Relaxed structures: Fm-3m TiC(100) on Fm-3m NdSb(100)

9 cells of TiC(100) on 4 of NdSb(100), with [01-1] along [011]; the film is strained by −1.6% and −1.6% in the plane and +0.9% along its normal. The learned potential PET-MAD placed the film on the substrate, for up to three pairs of terminations. DFT then relaxed up to 6 Å on each side of the interface, with the rest of the substrate held and the rest of the film rigid, and the same atoms of each slab alone.

The interface (54 C, 16 Nd, 16 Sb and 54 Ti atoms), relaxed in r2SCAN+rVV10:
140
Lattice="9.0317 0 0 0 9.0317 0 0 0 38.4" pbc="T T F"
Sb 4.513 0.017 7.406
Sb 9.028 0.017 7.406
Sb 4.513 4.532 7.406
Sb 9.028 4.532 7.406
Nd 2.258 2.276 7.561
Nd 6.773 2.276 7.561
Nd 2.258 6.792 7.561
Nd 6.773 6.792 7.561
Nd 0 0.011 10.721
Nd 4.516 0.011 10.721
Sb 2.254 2.27 10.738
Sb 6.77 2.27 10.738
Nd 0 4.527 10.721
Nd 4.516 4.527 10.721
Sb 2.254 6.786 10.738
Sb 6.77 6.786 10.738
Nd 6.771 2.265 13.841
Nd 2.255 6.781 13.872
Sb 4.532 0.026 13.962
Sb 9.01 0.026 13.961
Nd 2.255 2.265 13.969
Sb 4.532 4.504 13.961
Sb 9.01 4.504 13.961
Nd 6.771 6.781 13.969
Sb 2.254 6.775 16.926
Sb 2.253 2.26 17.188
Nd 0.103 4.624 17.245
Nd 4.404 4.624 17.245
Sb 6.77 6.775 17.188
Nd 0.103 8.926 17.245
Nd 4.405 8.926 17.245
Sb 6.769 2.258 17.851
C 0.71 5.23 19.849
C 3.794 5.23 19.849
C 0.71 8.314 19.85
C 3.794 8.314 19.85
Ti 2.252 6.772 19.857
Ti 2.252 3.73 20.05
Ti 2.252 0.781 20.051
C 0.723 2.256 20.053
C 3.782 2.256 20.053
C 6.768 2.256 20.099
C 6.768 5.242 20.053
Ti 5.293 6.772 20.051
Ti 8.242 6.772 20.05
C 6.768 8.301 20.053
Ti 5.274 0.761 20.204
Ti 8.262 0.761 20.204
Ti 5.274 3.75 20.204
Ti 8.262 3.75 20.204
C 2.252 6.771 22.116
C 2.252 0.738 22.179
C 5.26 0.748 22.238
C 8.276 0.748 22.238
C 2.252 3.773 22.179
C 5.26 3.764 22.238
C 8.276 3.764 22.237
Ti 0.764 5.284 22.21
Ti 3.74 5.284 22.211
C 5.25 6.771 22.179
C 8.286 6.771 22.179
Ti 0.764 8.259 22.211
Ti 3.74 8.259 22.211
Ti 0.761 2.256 22.256
Ti 3.743 2.256 22.256
Ti 6.768 2.256 22.308
Ti 6.768 5.281 22.256
Ti 6.768 8.262 22.257
Ti 2.252 0.743 24.397
Ti 5.256 0.744 24.411
Ti 8.28 0.744 24.411
C 0.751 2.256 24.391
C 3.752 2.256 24.391
C 6.768 2.256 24.4
Ti 2.252 3.768 24.396
Ti 5.256 3.768 24.411
Ti 8.28 3.768 24.411
C 0.751 5.271 24.372
C 3.753 5.271 24.372
C 6.768 5.271 24.391
Ti 2.252 6.771 24.395
Ti 5.255 6.771 24.396
Ti 8.28 6.771 24.397
C 0.751 8.272 24.372
C 3.753 8.272 24.372
C 6.768 8.272 24.391
C 2.252 0.749 26.576
C 5.263 0.749 26.576
C 8.273 0.749 26.576
Ti 0.746 2.257 26.566
Ti 3.757 2.257 26.566
Ti 6.768 2.257 26.566
C 2.252 3.759 26.576
C 5.263 3.759 26.576
C 8.273 3.759 26.576
Ti 0.746 5.267 26.566
Ti 3.757 5.267 26.566
Ti 6.768 5.267 26.566
C 2.252 6.77 26.576
C 5.263 6.77 26.576
C 8.273 6.77 26.576
Ti 0.746 8.278 26.566
Ti 3.757 8.278 26.566
Ti 6.768 8.278 26.566
Ti 2.251 0.751 28.724
Ti 5.262 0.751 28.724
Ti 8.272 0.751 28.724
C 0.746 2.254 28.744
C 3.756 2.254 28.744
C 6.767 2.254 28.744
Ti 2.251 3.762 28.724
Ti 5.262 3.762 28.724
Ti 8.272 3.762 28.724
C 0.746 5.265 28.744
C 3.756 5.265 28.744
C 6.767 5.265 28.744
Ti 2.251 6.772 28.724
Ti 5.262 6.772 28.724
Ti 8.272 6.772 28.724
C 0.746 8.275 28.744
C 3.756 8.275 28.744
C 6.767 8.275 28.744
Ti 0.746 2.255 30.831
Ti 3.756 2.255 30.831
Ti 6.767 2.255 30.831
Ti 0.746 5.266 30.831
Ti 3.756 5.266 30.831
Ti 6.767 5.266 30.831
Ti 0.746 8.276 30.831
Ti 3.756 8.276 30.831
Ti 6.767 8.276 30.831
C 2.252 0.75 30.939
C 5.262 0.75 30.939
C 8.273 0.75 30.939
C 2.252 3.76 30.939
C 5.262 3.76 30.939
C 8.273 3.76 30.939
C 2.252 6.771 30.939
C 5.262 6.771 30.939
C 8.273 6.771 30.939

The strained slab of Fm-3m TiC(100) alone (54 C and 54 Ti atoms), relaxed in r2SCAN+rVV10:
108
Lattice="9.0317 0 0 0 9.0317 0 0 0 24" pbc="T T F"
C 0.746 2.251 6.537
C 3.757 2.251 6.537
C 6.767 2.251 6.537
C 0.746 5.261 6.537
C 3.757 5.261 6.537
C 6.767 5.261 6.537
C 0.746 8.272 6.537
C 3.757 8.272 6.537
C 6.767 8.272 6.537
Ti 2.252 0.746 6.632
Ti 5.262 0.746 6.632
Ti 8.273 0.746 6.632
Ti 2.252 3.757 6.632
Ti 5.262 3.757 6.632
Ti 8.273 3.757 6.632
Ti 2.252 6.767 6.632
Ti 5.262 6.767 6.632
Ti 8.273 6.767 6.632
C 2.252 0.746 8.729
C 5.262 0.746 8.729
C 8.273 0.746 8.729
C 2.252 3.756 8.729
C 5.262 3.756 8.729
C 8.273 3.756 8.729
C 2.252 6.767 8.729
C 5.262 6.767 8.729
C 8.273 6.767 8.729
Ti 0.746 2.251 8.752
Ti 3.757 2.251 8.752
Ti 6.767 2.251 8.752
Ti 0.746 5.262 8.752
Ti 3.757 5.262 8.752
Ti 6.767 5.262 8.752
Ti 0.746 8.272 8.752
Ti 3.757 8.272 8.752
Ti 6.767 8.272 8.752
Ti 2.252 0.746 10.917
Ti 5.262 0.746 10.917
Ti 8.273 0.746 10.917
C 0.746 2.251 10.906
C 3.757 2.251 10.906
C 6.768 2.251 10.906
Ti 2.252 3.756 10.917
Ti 5.262 3.756 10.917
Ti 8.273 3.756 10.917
C 0.746 5.261 10.906
C 3.757 5.261 10.906
C 6.768 5.261 10.906
Ti 2.252 6.767 10.917
Ti 5.262 6.767 10.917
Ti 8.273 6.767 10.917
C 0.746 8.272 10.906
C 3.757 8.272 10.906
C 6.768 8.272 10.906
C 2.252 0.744 13.095
C 5.263 0.744 13.095
C 8.273 0.744 13.095
Ti 0.746 2.252 13.085
Ti 3.757 2.252 13.085
Ti 6.768 2.252 13.085
C 2.252 3.755 13.095
C 5.263 3.755 13.095
C 8.273 3.755 13.095
Ti 0.746 5.263 13.085
Ti 3.757 5.263 13.085
Ti 6.768 5.263 13.085
C 2.252 6.765 13.095
C 5.263 6.765 13.095
C 8.273 6.765 13.095
Ti 0.746 8.273 13.085
Ti 3.757 8.273 13.085
Ti 6.768 8.273 13.085
Ti 2.251 0.746 15.243
Ti 5.262 0.746 15.243
Ti 8.272 0.746 15.243
Ti 2.251 3.757 15.243
Ti 5.262 3.757 15.243
Ti 8.272 3.757 15.243
Ti 2.251 6.768 15.243
Ti 5.262 6.768 15.243
Ti 8.272 6.768 15.243
C 0.746 2.25 15.263
C 3.756 2.25 15.263
C 6.767 2.25 15.263
C 0.746 5.26 15.263
C 3.756 5.26 15.263
C 6.767 5.26 15.263
C 0.746 8.271 15.263
C 3.756 8.271 15.263
C 6.767 8.271 15.263
Ti 0.746 2.251 17.35
Ti 3.756 2.251 17.35
Ti 6.767 2.251 17.35
Ti 0.746 5.261 17.35
Ti 3.756 5.261 17.35
Ti 6.767 5.261 17.35
Ti 0.746 8.272 17.35
Ti 3.756 8.272 17.35
Ti 6.767 8.272 17.35
C 2.252 0.745 17.458
C 5.262 0.745 17.458
C 8.273 0.745 17.458
C 2.252 3.756 17.458
C 5.262 3.756 17.458
C 8.273 3.756 17.458
C 2.252 6.766 17.458
C 5.262 6.766 17.458
C 8.273 6.766 17.458
